Relaxed structures from a DFT study of Zr(NMe2)4 adsorbed on Si(100)-(2×1), with one OH and one H on each dimer, and every OH on the same side of the row

They can include metastable forms and reference structures, such as a clean host or a free molecule. Learned potentials proposed many of the starting structures, and made any amorphous part.

A slab (C8H48N4O4Si56Zr), relaxed in r2SCAN+rVV10 with the first 32 atoms held:
121
Lattice="10.8715 0 0 0 10.8715 0 0 0 35" pbc="T T F"
H 0.806 0.806 5.006
H 6.239 0.804 5
H 1.912 1.912 5.006
H 7.35 1.914 5
H 3.524 3.524 5.006
H 8.957 3.522 5
H 4.63 4.63 5.006
H 10.068 4.632 5
H 0.804 6.239 5
H 6.242 6.242 5.006
H 7.348 7.348 5.006
H 1.914 7.35 5
H 3.522 8.957 5
H 8.959 8.959 5.006
H 4.632 10.068 5
H 10.066 10.066 5.006
Si 0 0 5.928
Si 5.436 0 5.928
Si 2.718 2.718 5.928
Si 8.154 2.718 5.928
Si 0 5.436 5.928
Si 5.436 5.436 5.928
Si 2.718 8.154 5.928
Si 8.154 8.154 5.928
Si 4.077 1.359 7.287
Si 9.513 1.359 7.287
Si 1.359 4.077 7.287
Si 6.795 4.077 7.287
Si 4.077 6.795 7.287
Si 9.513 6.795 7.287
Si 1.359 9.513 7.287
Si 6.795 9.513 7.287
Si 8.133 0.022 8.641
Si 5.452 2.704 8.646
Si 10.849 2.742 8.645
Si 8.178 5.413 8.644
Si 2.693 5.458 8.644
Si 0.027 8.127 8.643
Si 5.414 8.176 8.642
Si 2.736 10.854 8.644
Si 1.36 1.366 9.927
Si 4.066 4.08 9.933
Si 6.793 6.791 9.919
Si 9.52 9.512 9.915
Si 6.801 1.369 10.069
Si 9.519 4.082 10.084
Si 1.354 6.784 10.086
Si 4.072 9.51 10.071
Si 5.437 5.436 11.246
Si 8.177 8.135 11.229
Si 0.009 10.863 11.238
Si 2.711 2.72 11.263
Si 5.438 0.006 11.447
Si 8.165 2.719 11.474
Si 0.013 5.418 11.503
Si 2.722 8.141 11.471
Si 9.598 1.292 12.721
Si 4.022 1.42 12.714
Si 6.725 4.138 12.719
Si 4.133 6.715 12.736
Si 9.448 6.854 12.742
Si 6.873 9.449 12.672
Si 1.298 9.569 12.717
Si 1.435 3.996 12.783
Si 2.238 0.484 13.919
Si 4.938 3.209 13.93
Si 7.616 5.954 13.921
Si 5.937 7.68 13.896
Si 10.358 8.675 13.926
Si 8.639 10.375 13.916
Si 0.512 2.171 13.994
Si 3.233 4.935 14.018
H 2.61 0.108 15.319
H 5.34 2.801 15.31
H 10.703 8.35 15.345
H 7.891 5.626 15.353
O 2.885 5.359 15.535
H 0.433 5.78 15.468
O 5.546 8.161 15.464
O 8.1 10.74 15.458
O 0.033 2.4 15.552
H 9.875 4.78 15.774
H 6.106 8.874 15.79
H 8.652 0.499 15.934
H 0.444 3.133 16.096
H 2.126 7.743 16.051
C 10.67 5.365 16.253
H 4.277 7.122 16.664
H 10.179 6.2 16.778
H 2.997 9.102 16.785
C 2.568 8.113 16.976
H 4.102 1.43 17.224
N 0.584 4.536 17.157
H 5.837 3.231 17.374
N 3.604 7.165 17.431
Zr 2.597 5.018 17.561
H 1.796 8.208 17.74
H 2.459 1.796 17.768
H 9.84 3.323 17.776
N 3.789 3.407 17.89
C 3.516 1.992 17.967
H 5.346 4.819 17.957
C 5.18 3.74 18.093
C 10.605 3.983 18.207
H 4.782 8.656 18.374
C 4.312 7.693 18.604
H 10.086 4.77 18.77
H 0.327 3.401 18.915
H 5.082 6.991 18.923
H 3.758 1.584 18.96
H 5.526 3.487 19.108
H 0.539 6.749 19.052
H 3.607 7.824 19.423
N 2.189 5.549 19.563
C 1.156 6.492 19.92
H 1.558 7.436 20.332
H 3.711 4.432 20.476
C 2.946 5.168 20.732
H 0.481 6.084 20.689
H 3.45 6.029 21.208
H 2.299 4.723 21.506

A slab (C8H48N4O4Si56Zr), relaxed in r2SCAN+rVV10 with the first 32 atoms held:
121
Lattice="10.8715 0 0 0 10.8715 0 0 0 35" pbc="T T F"
H 0.806 0.806 5.006
H 6.239 0.804 5
H 1.912 1.912 5.006
H 7.35 1.914 5
H 3.524 3.524 5.006
H 8.957 3.522 5
H 4.63 4.63 5.006
H 10.068 4.632 5
H 0.804 6.239 5
H 6.242 6.242 5.006
H 7.348 7.348 5.006
H 1.914 7.35 5
H 3.522 8.957 5
H 8.959 8.959 5.006
H 4.632 10.068 5
H 10.066 10.066 5.006
Si 0 0 5.928
Si 5.436 0 5.928
Si 2.718 2.718 5.928
Si 8.154 2.718 5.928
Si 0 5.436 5.928
Si 5.436 5.436 5.928
Si 2.718 8.154 5.928
Si 8.154 8.154 5.928
Si 4.077 1.359 7.287
Si 9.513 1.359 7.287
Si 1.359 4.077 7.287
Si 6.795 4.077 7.287
Si 4.077 6.795 7.287
Si 9.513 6.795 7.287
Si 1.359 9.513 7.287
Si 6.795 9.513 7.287
Si 8.133 0.022 8.641
Si 5.452 2.704 8.646
Si 10.849 2.742 8.645
Si 8.178 5.413 8.644
Si 2.693 5.458 8.645
Si 0.026 8.126 8.643
Si 5.414 8.176 8.642
Si 2.736 10.854 8.643
Si 1.36 1.367 9.926
Si 4.065 4.08 9.933
Si 6.793 6.791 9.92
Si 9.518 9.511 9.914
Si 6.8 1.369 10.069
Si 9.519 4.083 10.084
Si 1.353 6.784 10.086
Si 4.072 9.51 10.071
Si 5.435 5.436 11.246
Si 8.175 8.136 11.231
Si 0.008 10.863 11.236
Si 2.71 2.72 11.263
Si 5.438 0.006 11.448
Si 8.164 2.72 11.473
Si 0.012 5.417 11.505
Si 2.721 8.14 11.47
Si 9.598 1.292 12.717
Si 4.023 1.42 12.714
Si 6.724 4.138 12.719
Si 4.132 6.714 12.736
Si 9.447 6.854 12.745
Si 6.872 9.45 12.674
Si 1.298 9.569 12.714
Si 1.434 3.995 12.785
Si 2.238 0.482 13.916
Si 4.938 3.209 13.932
Si 7.612 5.955 13.921
Si 5.934 7.68 13.897
Si 10.357 8.678 13.925
Si 8.639 10.378 13.915
Si 0.512 2.167 13.993
Si 3.233 4.934 14.019
H 2.608 0.106 15.317
H 5.34 2.805 15.315
H 10.706 8.359 15.345
H 7.88 5.627 15.353
H 0.457 5.787 15.406
O 2.885 5.356 15.536
O 5.543 8.155 15.466
O 8.106 10.749 15.457
O 0.036 2.387 15.553
H 9.893 4.78 15.66
H 6.103 8.868 15.795
H 8.661 0.508 15.928
H 2.147 7.758 16.033
H 0.428 3.136 16.089
C 10.664 5.374 16.168
H 10.146 6.21 16.663
H 4.277 7.104 16.683
H 3.026 9.103 16.782
C 2.579 8.121 16.965
N 0.542 4.559 17.113
H 4.009 1.415 17.28
H 5.765 3.202 17.428
N 3.592 7.159 17.439
Zr 2.552 5.025 17.557
H 9.766 3.375 17.7
H 1.794 8.228 17.716
H 2.366 1.807 17.805
N 3.715 3.402 17.924
C 3.423 1.992 18.012
H 5.289 4.796 18.004
C 5.107 3.718 18.141
C 10.525 4.034 18.144
H 4.774 8.633 18.404
C 4.287 7.677 18.625
H 9.997 4.837 18.676
H 0.217 3.458 18.88
H 3.651 1.591 19.011
H 0.482 6.795 18.986
H 5.042 6.964 18.957
H 5.439 3.464 19.159
H 3.569 7.817 19.431
N 2.1 5.573 19.544
C 1.072 6.532 19.871
H 1.477 7.471 20.292
H 3.578 4.434 20.498
H 0.37 6.136 20.622
C 2.821 5.184 20.734
H 3.329 6.037 21.22
H 2.147 4.754 21.492

A slab (C8H48N4O4Si56Zr), relaxed in r2SCAN+rVV10 with the first 32 atoms held:
121
Lattice="10.8715 0 0 0 10.8715 0 0 0 35" pbc="T T F"
H 0.806 0.806 5.006
H 6.239 0.804 5
H 1.912 1.912 5.006
H 7.35 1.914 5
H 3.524 3.524 5.006
H 8.957 3.522 5
H 4.63 4.63 5.006
H 10.068 4.632 5
H 0.804 6.239 5
H 6.242 6.242 5.006
H 7.348 7.348 5.006
H 1.914 7.35 5
H 3.522 8.957 5
H 8.959 8.959 5.006
H 4.632 10.068 5
H 10.066 10.066 5.006
Si 0 0 5.928
Si 5.436 0 5.928
Si 2.718 2.718 5.928
Si 8.154 2.718 5.928
Si 0 5.436 5.928
Si 5.436 5.436 5.928
Si 2.718 8.154 5.928
Si 8.154 8.154 5.928
Si 4.077 1.359 7.287
Si 9.513 1.359 7.287
Si 1.359 4.077 7.287
Si 6.795 4.077 7.287
Si 4.077 6.795 7.287
Si 9.513 6.795 7.287
Si 1.359 9.513 7.287
Si 6.795 9.513 7.287
Si 8.131 0.022 8.642
Si 5.451 2.7 8.646
Si 10.851 2.742 8.645
Si 8.18 5.415 8.645
Si 2.693 5.456 8.645
Si 0.023 8.126 8.642
Si 5.415 8.176 8.642
Si 2.739 10.854 8.644
Si 1.362 1.366 9.927
Si 4.063 4.073 9.932
Si 6.798 6.797 9.92
Si 9.513 9.507 9.914
Si 6.798 1.366 10.072
Si 9.521 4.083 10.085
Si 1.351 6.781 10.084
Si 4.076 9.512 10.074
Si 5.444 5.427 11.231
Si 8.169 8.143 11.243
Si 0.01 10.857 11.225
Si 2.711 2.716 11.274
Si 5.441 0.003 11.46
Si 8.167 2.717 11.47
Si 0.009 5.422 11.511
Si 2.714 8.143 11.462
Si 9.606 1.287 12.699
Si 4.015 1.41 12.728
Si 6.732 4.14 12.715
Si 4.147 6.723 12.705
Si 9.443 6.857 12.75
Si 6.872 9.454 12.703
Si 1.292 9.566 12.71
Si 1.419 3.986 12.798
Si 2.228 0.467 13.929
Si 4.953 3.201 13.931
Si 3.261 4.922 13.941
Si 7.611 5.956 13.928
Si 5.922 7.677 13.915
Si 10.36 8.674 13.932
Si 8.654 10.39 13.927
Si 0.496 2.156 14.014
H 2.597 0.041 15.312
H 5.333 2.847 15.33
H 10.718 8.342 15.345
H 7.886 5.611 15.354
O 10.848 2.382 15.545
O 2.882 5.381 15.514
O 5.431 8.1 15.451
O 8.165 10.813 15.464
H 0.485 5.819 15.658
H 9.848 4.914 15.801
H 8.739 0.584 15.899
H 5.977 8.762 15.887
H 3.421 6.087 15.97
H 0.34 3.14 16.144
C 10.666 5.369 16.374
H 1.695 7.646 16.62
H 3.161 8.627 16.695
H 3.773 1.347 16.908
H 10.223 6.174 16.98
N 0.471 4.363 17.186
C 2.528 7.935 17.268
H 2.165 1.894 17.393
H 5.742 2.709 17.518
C 3.218 1.879 17.694
H 9.546 3.349 17.657
N 3.274 6.768 17.707
Zr 2.462 4.82 17.844
N 3.726 3.223 17.877
H 5.109 7.741 18.105
H 2.11 8.498 18.119
C 10.407 3.806 18.163
C 5.119 3.23 18.259
H 5.496 4.253 18.342
H 3.3 1.281 18.615
C 4.341 7.14 18.613
H 0.022 3.035 18.763
H 10.023 4.575 18.847
H 4.834 6.254 19.022
H 5.276 2.731 19.228
H 1.046 6.668 19.549
H 3.964 7.725 19.465
N 2.075 4.857 19.867
C 1.308 5.981 20.363
H 2.976 3.092 20.528
H 0.367 5.66 20.837
C 2.386 3.922 20.919
H 1.866 6.562 21.113
H 1.474 3.506 21.378
H 2.96 4.395 21.731

A slab (C8H48N4O4Si56Zr), relaxed in r2SCAN+rVV10 with the first 32 atoms held:
121
Lattice="10.8715 0 0 0 10.8715 0 0 0 35" pbc="T T F"
H 0.806 0.806 5.006
H 6.239 0.804 5
H 1.912 1.912 5.006
H 7.35 1.914 5
H 3.524 3.524 5.006
H 8.957 3.522 5
H 4.63 4.63 5.006
H 10.068 4.632 5
H 0.804 6.239 5
H 6.242 6.242 5.006
H 7.348 7.348 5.006
H 1.914 7.35 5
H 3.522 8.957 5
H 8.959 8.959 5.006
H 4.632 10.068 5
H 10.066 10.066 5.006
Si 0 0 5.928
Si 5.436 0 5.928
Si 2.718 2.718 5.928
Si 8.154 2.718 5.928
Si 0 5.436 5.928
Si 5.436 5.436 5.928
Si 2.718 8.154 5.928
Si 8.154 8.154 5.928
Si 4.077 1.359 7.287
Si 9.513 1.359 7.287
Si 1.359 4.077 7.287
Si 6.795 4.077 7.287
Si 4.077 6.795 7.287
Si 9.513 6.795 7.287
Si 1.359 9.513 7.287
Si 6.795 9.513 7.287
Si 8.135 0.023 8.637
Si 5.447 2.708 8.644
Si 10.854 2.738 8.642
Si 2.689 5.461 8.644
Si 0.032 8.12 8.645
Si 5.41 8.178 8.636
Si 8.179 5.414 8.651
Si 2.737 10.851 8.651
Si 1.362 1.37 9.936
Si 4.057 4.084 9.93
Si 6.78 6.797 9.916
Si 9.522 9.508 9.905
Si 6.8 1.371 10.057
Si 9.54 4.082 10.083
Si 1.358 6.78 10.101
Si 4.069 9.494 10.078
Si 5.422 5.441 11.242
Si 8.169 8.141 11.214
Si 0.016 10.848 11.235
Si 2.71 2.73 11.274
Si 5.437 0.005 11.428
Si 8.174 2.721 11.45
Si 0.033 5.402 11.53
Si 2.735 8.114 11.502
Si 9.594 1.281 12.696
Si 4.037 1.426 12.689
Si 6.737 4.147 12.674
Si 9.439 6.854 12.718
Si 6.868 9.458 12.656
Si 1.305 9.559 12.731
Si 1.467 3.985 12.847
Si 4.131 6.66 12.791
Si 2.25 0.493 13.903
Si 4.962 3.228 13.864
Si 7.585 5.984 13.878
Si 5.915 7.714 13.892
Si 10.332 8.669 13.914
Si 8.63 10.383 13.908
Si 0.489 2.153 13.987
Si 3.131 5.004 14.238
H 1.633 6.942 14.517
O 2.019 6.233 15.048
H 5.533 2.708 15.15
H 2.665 0.16 15.3
H 7.816 5.673 15.314
H 10.652 8.267 15.321
O 5.51 8.214 15.439
O 10.832 2.36 15.544
O 8.127 10.768 15.455
H 3.197 2.533 15.651
H 6.048 8.943 15.768
H 8.667 0.569 15.887
H 10.123 5.795 15.867
H 5.502 4.86 15.976
H 0.205 3.16 16.071
N 3.375 4.611 16.122
H 9.194 4.331 16.174
H 2.728 8.704 16.199
C 3.234 3.196 16.519
H 4.607 6.306 16.452
H 1.231 9.613 16.474
C 4.651 5.218 16.565
C 9.804 5.104 16.657
C 1.963 8.94 16.943
H 4.064 2.874 17.148
H 2.296 3.036 17.063
Zr 1.754 5.764 17.215
N 0.08 4.514 17.329
H 9.151 5.664 17.344
N 1.341 7.741 17.438
H 4.832 4.984 17.616
H 2.449 9.509 17.752
H 10.322 8.572 17.909
H 9.874 2.847 18.047
C 10.525 3.651 18.417
C 0.269 8.004 18.375
H 10.717 7.065 18.756
H 0.51 3.187 18.907
N 2.686 5.566 19.065
H 2.638 3.454 19.172
H 9.962 4.208 19.18
H 0.623 8.574 19.247
H 2.984 7.622 19.38
H 4.159 4.175 19.714
C 3.065 4.315 19.689
H 4.377 6.611 19.804
C 3.276 6.664 19.808
H 2.718 4.274 20.732
H 2.963 6.644 20.863

A slab (C8H48N4O4Si56Zr), relaxed in r2SCAN+rVV10 with the first 32 atoms held:
121
Lattice="10.8715 0 0 0 10.8715 0 0 0 35" pbc="T T F"
H 0.806 0.806 5.006
H 6.239 0.804 5
H 1.912 1.912 5.006
H 7.35 1.914 5
H 3.524 3.524 5.006
H 8.957 3.522 5
H 4.63 4.63 5.006
H 10.068 4.632 5
H 0.804 6.239 5
H 6.242 6.242 5.006
H 7.348 7.348 5.006
H 1.914 7.35 5
H 3.522 8.957 5
H 8.959 8.959 5.006
H 4.632 10.068 5
H 10.066 10.066 5.006
Si 0 0 5.928
Si 5.436 0 5.928
Si 2.718 2.718 5.928
Si 8.154 2.718 5.928
Si 0 5.436 5.928
Si 5.436 5.436 5.928
Si 2.718 8.154 5.928
Si 8.154 8.154 5.928
Si 4.077 1.359 7.287
Si 9.513 1.359 7.287
Si 1.359 4.077 7.287
Si 6.795 4.077 7.287
Si 4.077 6.795 7.287
Si 9.513 6.795 7.287
Si 1.359 9.513 7.287
Si 6.795 9.513 7.287
Si 8.135 0.024 8.645
Si 5.465 2.705 8.643
Si 10.847 2.739 8.641
Si 8.165 5.411 8.645
Si 2.697 5.462 8.645
Si 0.029 8.14 8.647
Si 5.41 8.174 8.643
Si 2.735 10.838 8.642
Si 1.346 1.344 9.913
Si 4.091 4.094 9.922
Si 6.773 6.783 9.928
Si 9.525 9.526 9.929
Si 6.803 1.367 10.077
Si 9.507 4.075 10.073
Si 1.369 6.806 10.084
Si 4.065 9.495 10.081
Si 2.746 2.687 11.185
Si 8.178 8.123 11.205
Si 10.869 0.013 11.285
Si 5.412 5.455 11.295
Si 5.436 10.863 11.441
Si 8.162 2.72 11.492
Si 0.006 5.434 11.45
Si 2.729 8.138 11.521
Si 1.456 3.985 12.623
Si 6.868 9.418 12.64
Si 4.015 1.409 12.692
Si 6.729 4.147 12.733
Si 9.448 6.846 12.716
Si 9.58 1.315 12.798
Si 1.296 9.583 12.753
Si 4.121 6.713 12.851
Si 2.227 0.521 13.937
Si 0.551 2.268 13.948
Si 4.939 3.189 13.911
Si 7.655 5.941 13.945
Si 10.34 8.662 13.916
Si 8.605 10.341 13.913
Si 3.164 4.838 13.995
Si 5.975 7.686 13.962
H 2.627 0.195 15.341
H 5.324 2.757 15.29
H 8.033 5.587 15.347
H 10.63 8.31 15.336
O 7.968 10.593 15.446
O 0.263 2.844 15.485
O 2.52 4.956 15.499
O 5.674 8.252 15.504
H 0.881 3.561 15.708
H 6.251 8.986 15.754
H 3.2 8.4 15.882
H 8.505 0.236 16.055
H 1.88 7.271 16.205
H 3.135 4.9 16.381
H 1.653 9 16.525
H 10.165 5.116 16.631
C 2.377 8.176 16.577
H 5.688 4.695 16.653
H 10.571 6.807 16.964
H 5.214 6.332 17.136
H 4.305 2.798 17.296
C 5.21 5.285 17.448
C 10.343 5.848 17.431
N 3.843 4.829 17.691
H 4.465 9.347 17.792
N 2.869 7.981 17.929
H 9.398 5.961 17.983
H 2.786 3.064 18.148
C 3.817 3.417 18.059
H 0.095 3.361 18.228
H 5.843 5.183 18.341
N 0.546 5.435 18.305
C 3.592 9.129 18.423
H 2.958 10.027 18.425
Zr 2.428 6.143 18.663
H 4.329 3.23 19.014
C 0.265 4.168 18.955
H 3.935 8.959 19.445
H 1.1 3.863 19.6
H 10.246 4.232 19.599
H 4.781 6.701 20.051
N 2.866 6.063 20.657
C 4.238 6.417 20.962
H 4.789 5.58 21.417
H 1.096 5.411 21.564
H 4.299 7.27 21.653
C 2.126 5.659 21.828
H 2.575 4.78 22.315
H 2.093 6.462 22.579

A slab (C8H48N4O4Si56Zr), relaxed in r2SCAN+rVV10 with the first 32 atoms held:
121
Lattice="10.8715 0 0 0 10.8715 0 0 0 35" pbc="T T F"
H 0.806 0.806 5.006
H 6.239 0.804 5
H 1.912 1.912 5.006
H 7.35 1.914 5
H 3.524 3.524 5.006
H 8.957 3.522 5
H 4.63 4.63 5.006
H 10.068 4.632 5
H 0.804 6.239 5
H 6.242 6.242 5.006
H 7.348 7.348 5.006
H 1.914 7.35 5
H 3.522 8.957 5
H 8.959 8.959 5.006
H 4.632 10.068 5
H 10.066 10.066 5.006
Si 0 0 5.928
Si 5.436 0 5.928
Si 2.718 2.718 5.928
Si 8.154 2.718 5.928
Si 0 5.436 5.928
Si 5.436 5.436 5.928
Si 2.718 8.154 5.928
Si 8.154 8.154 5.928
Si 4.077 1.359 7.287
Si 9.513 1.359 7.287
Si 1.359 4.077 7.287
Si 6.795 4.077 7.287
Si 4.077 6.795 7.287
Si 9.513 6.795 7.287
Si 1.359 9.513 7.287
Si 6.795 9.513 7.287
Si 8.133 0.022 8.641
Si 5.452 2.704 8.646
Si 10.849 2.742 8.645
Si 8.178 5.413 8.644
Si 2.693 5.458 8.644
Si 0.027 8.126 8.643
Si 5.415 8.176 8.642
Si 2.736 10.854 8.643
Si 1.36 1.366 9.927
Si 4.066 4.08 9.933
Si 6.793 6.791 9.92
Si 9.52 9.512 9.914
Si 6.801 1.369 10.069
Si 9.519 4.082 10.084
Si 1.354 6.784 10.086
Si 4.072 9.51 10.071
Si 5.436 5.437 11.246
Si 8.178 8.135 11.228
Si 0.008 10.864 11.237
Si 2.711 2.72 11.263
Si 5.438 0.006 11.447
Si 8.165 2.719 11.474
Si 0.013 5.417 11.503
Si 2.722 8.141 11.47
Si 9.598 1.292 12.721
Si 4.023 1.42 12.715
Si 6.724 4.138 12.719
Si 4.133 6.715 12.737
Si 9.449 6.854 12.743
Si 6.875 9.45 12.67
Si 1.298 9.569 12.714
Si 1.435 3.996 12.783
Si 2.237 0.481 13.917
Si 4.938 3.211 13.931
Si 7.615 5.955 13.919
Si 5.938 7.682 13.894
Si 10.36 8.676 13.926
Si 8.64 10.374 13.916
Si 0.513 2.171 13.994
Si 3.231 4.936 14.019
H 2.607 0.101 15.317
H 5.34 2.806 15.312
H 10.711 8.354 15.344
H 7.886 5.627 15.352
H 0.442 5.787 15.439
O 2.881 5.359 15.535
O 5.551 8.164 15.462
O 8.1 10.738 15.457
O 0.035 2.398 15.552
H 9.879 4.79 15.729
H 6.116 8.877 15.785
H 8.652 0.495 15.935
H 0.437 3.141 16.091
H 2.167 7.759 16.074
C 10.668 5.376 16.218
H 10.17 6.213 16.732
H 4.31 7.084 16.671
H 3.087 9.09 16.799
C 2.629 8.115 16.994
N 0.568 4.55 17.136
H 4.013 1.407 17.185
H 5.787 3.148 17.413
N 3.64 7.137 17.44
Zr 2.583 5.013 17.559
H 2.367 1.802 17.701
H 9.81 3.355 17.748
H 1.868 8.233 17.767
C 3.424 1.966 17.928
N 3.736 3.374 17.893
H 5.333 4.737 18.024
C 5.131 3.66 18.131
C 10.576 4.011 18.181
H 4.855 8.591 18.395
C 4.363 7.637 18.616
H 10.059 4.807 18.734
H 3.633 1.528 18.916
H 0.287 3.429 18.898
H 5.119 6.914 18.926
H 0.537 6.794 19.007
H 5.449 3.374 19.146
H 3.664 7.774 19.439
N 2.153 5.563 19.549
C 1.135 6.53 19.886
H 1.551 7.467 20.299
H 3.632 4.412 20.491
H 0.44 6.14 20.646
C 2.878 5.164 20.733
H 3.389 6.012 21.221
H 2.205 4.731 21.491

A slab (C8H48N4O4Si56Zr), relaxed in r2SCAN+rVV10 with the first 32 atoms held:
121
Lattice="10.8715 0 0 0 10.8715 0 0 0 35" pbc="T T F"
H 0.806 0.806 5.006
H 6.239 0.804 5
H 1.912 1.912 5.006
H 7.35 1.914 5
H 3.524 3.524 5.006
H 8.957 3.522 5
H 4.63 4.63 5.006
H 10.068 4.632 5
H 0.804 6.239 5
H 6.242 6.242 5.006
H 7.348 7.348 5.006
H 1.914 7.35 5
H 3.522 8.957 5
H 8.959 8.959 5.006
H 4.632 10.068 5
H 10.066 10.066 5.006
Si 0 0 5.928
Si 5.436 0 5.928
Si 2.718 2.718 5.928
Si 8.154 2.718 5.928
Si 0 5.436 5.928
Si 5.436 5.436 5.928
Si 2.718 8.154 5.928
Si 8.154 8.154 5.928
Si 4.077 1.359 7.287
Si 9.513 1.359 7.287
Si 1.359 4.077 7.287
Si 6.795 4.077 7.287
Si 4.077 6.795 7.287
Si 9.513 6.795 7.287
Si 1.359 9.513 7.287
Si 6.795 9.513 7.287
Si 8.131 0.023 8.641
Si 5.455 2.703 8.648
Si 10.849 2.742 8.642
Si 8.172 5.414 8.645
Si 2.696 5.459 8.644
Si 0.027 8.13 8.645
Si 5.413 8.175 8.642
Si 2.739 10.847 8.642
Si 1.358 1.359 9.916
Si 4.074 4.086 9.933
Si 6.785 6.79 9.927
Si 9.514 9.514 9.915
Si 6.799 1.363 10.074
Si 9.515 4.08 10.077
Si 1.364 6.791 10.085
Si 4.073 9.504 10.077
Si 2.718 2.71 11.237
Si 8.169 8.136 11.228
Si 0.002 10.869 11.236
Si 5.431 5.44 11.27
Si 8.164 2.717 11.474
Si 0.013 5.423 11.48
Si 2.729 8.139 11.49
Si 5.439 10.866 11.456
Si 9.597 1.297 12.727
Si 4.018 1.419 12.706
Si 1.424 3.981 12.731
Si 6.737 4.139 12.728
Si 9.454 6.854 12.723
Si 6.869 9.434 12.69
Si 1.294 9.579 12.711
Si 4.137 6.714 12.787
Si 2.22 0.504 13.904
Si 4.947 3.202 13.927
Si 7.661 5.933 13.94
Si 5.965 7.658 13.948
Si 10.355 8.675 13.911
Si 8.639 10.375 13.917
Si 0.494 2.208 14.005
Si 3.207 4.883 13.984
H 2.636 0.097 15.275
H 5.319 2.828 15.329
H 8.021 5.577 15.349
H 10.689 8.334 15.325
O 10.859 2.541 15.527
O 2.767 5.18 15.524
H 2.392 7.807 15.544
O 5.592 8.137 15.517
O 8.112 10.738 15.462
H 6.147 8.859 15.836
H 8.63 0.539 15.916
H 0.644 2.854 16.245
H 10.737 5.859 16.328
C 2.484 8.237 16.541
H 2.899 9.246 16.451
H 3.296 2.276 16.746
H 4.236 7.336 16.901
H 1.491 8.3 16.989
H 2.047 1.093 17.154
H 5.436 5.337 17.257
C 10.441 6.088 17.361
H 10.042 7.113 17.361
N 3.332 7.375 17.374
C 2.532 2.022 17.489
Zr 2.389 5.103 17.479
N 1.566 3.102 17.634
H 9.61 5.409 17.612
H 0.028 1.78 18.242
H 5.96 4.002 18.284
C 5.384 4.939 18.276
N 0.687 5.931 18.267
H 3.048 1.8 18.436
C 0.528 2.703 18.571
H 3.961 8.993 18.612
H 10.643 3.484 18.656
N 4.014 4.729 18.683
C 3.538 7.984 18.692
H 5.913 5.648 18.936
H 2.575 8.057 19.201
H 4.199 7.357 19.288
H 0.93 2.505 19.578
C 0.333 6.191 19.64
H 0.006 7.232 19.789
C 3.907 4.141 19.996
H 10.381 5.544 19.982
H 4.459 3.192 20.069
H 2.861 3.931 20.242
H 1.188 6.017 20.3
H 4.305 4.806 20.78

The free adsorbate (C8H24N4Zr), relaxed in r2SCAN+rVV10:
37
C8H24N4Zr
Zr -0.041 -0.028 0.002
C -1.813 -0.309 -2.323
N -1.883 -0.251 -0.878
C -3.227 -0.405 -0.379
H -2.194 -1.263 -2.719
H -2.384 0.501 -2.801
H -0.772 -0.215 -2.667
H -3.896 0.383 -0.755
H -3.233 -0.36 0.712
H -3.666 -1.369 -0.678
C 1.844 2.332 0.383
N 0.759 1.828 -0.43
C 0.349 2.782 -1.434
H 1.577 3.274 0.888
H 2.112 1.611 1.164
H 2.749 2.527 -0.212
H -0.48 2.387 -2.027
H 1.17 3.027 -2.125
H 0.012 3.73 -0.985
C -0.938 0.878 2.66
N -0.208 -0.209 2.04
C 0.328 -1.136 3.007
H -1.312 1.578 1.901
H -0.309 1.458 3.353
H -1.81 0.518 3.227
H 0.878 -1.931 2.503
H 1.014 -0.64 3.712
H -0.467 -1.6 3.609
C 0.776 -2.795 -1.106
N 1.243 -1.507 -0.64
C 2.673 -1.364 -0.793
H -0.31 -2.874 -1.003
H 1.024 -2.963 -2.166
H 1.225 -3.621 -0.535
H 3.003 -0.381 -0.448
H 3.221 -2.124 -0.215
H 2.986 -1.468 -1.844
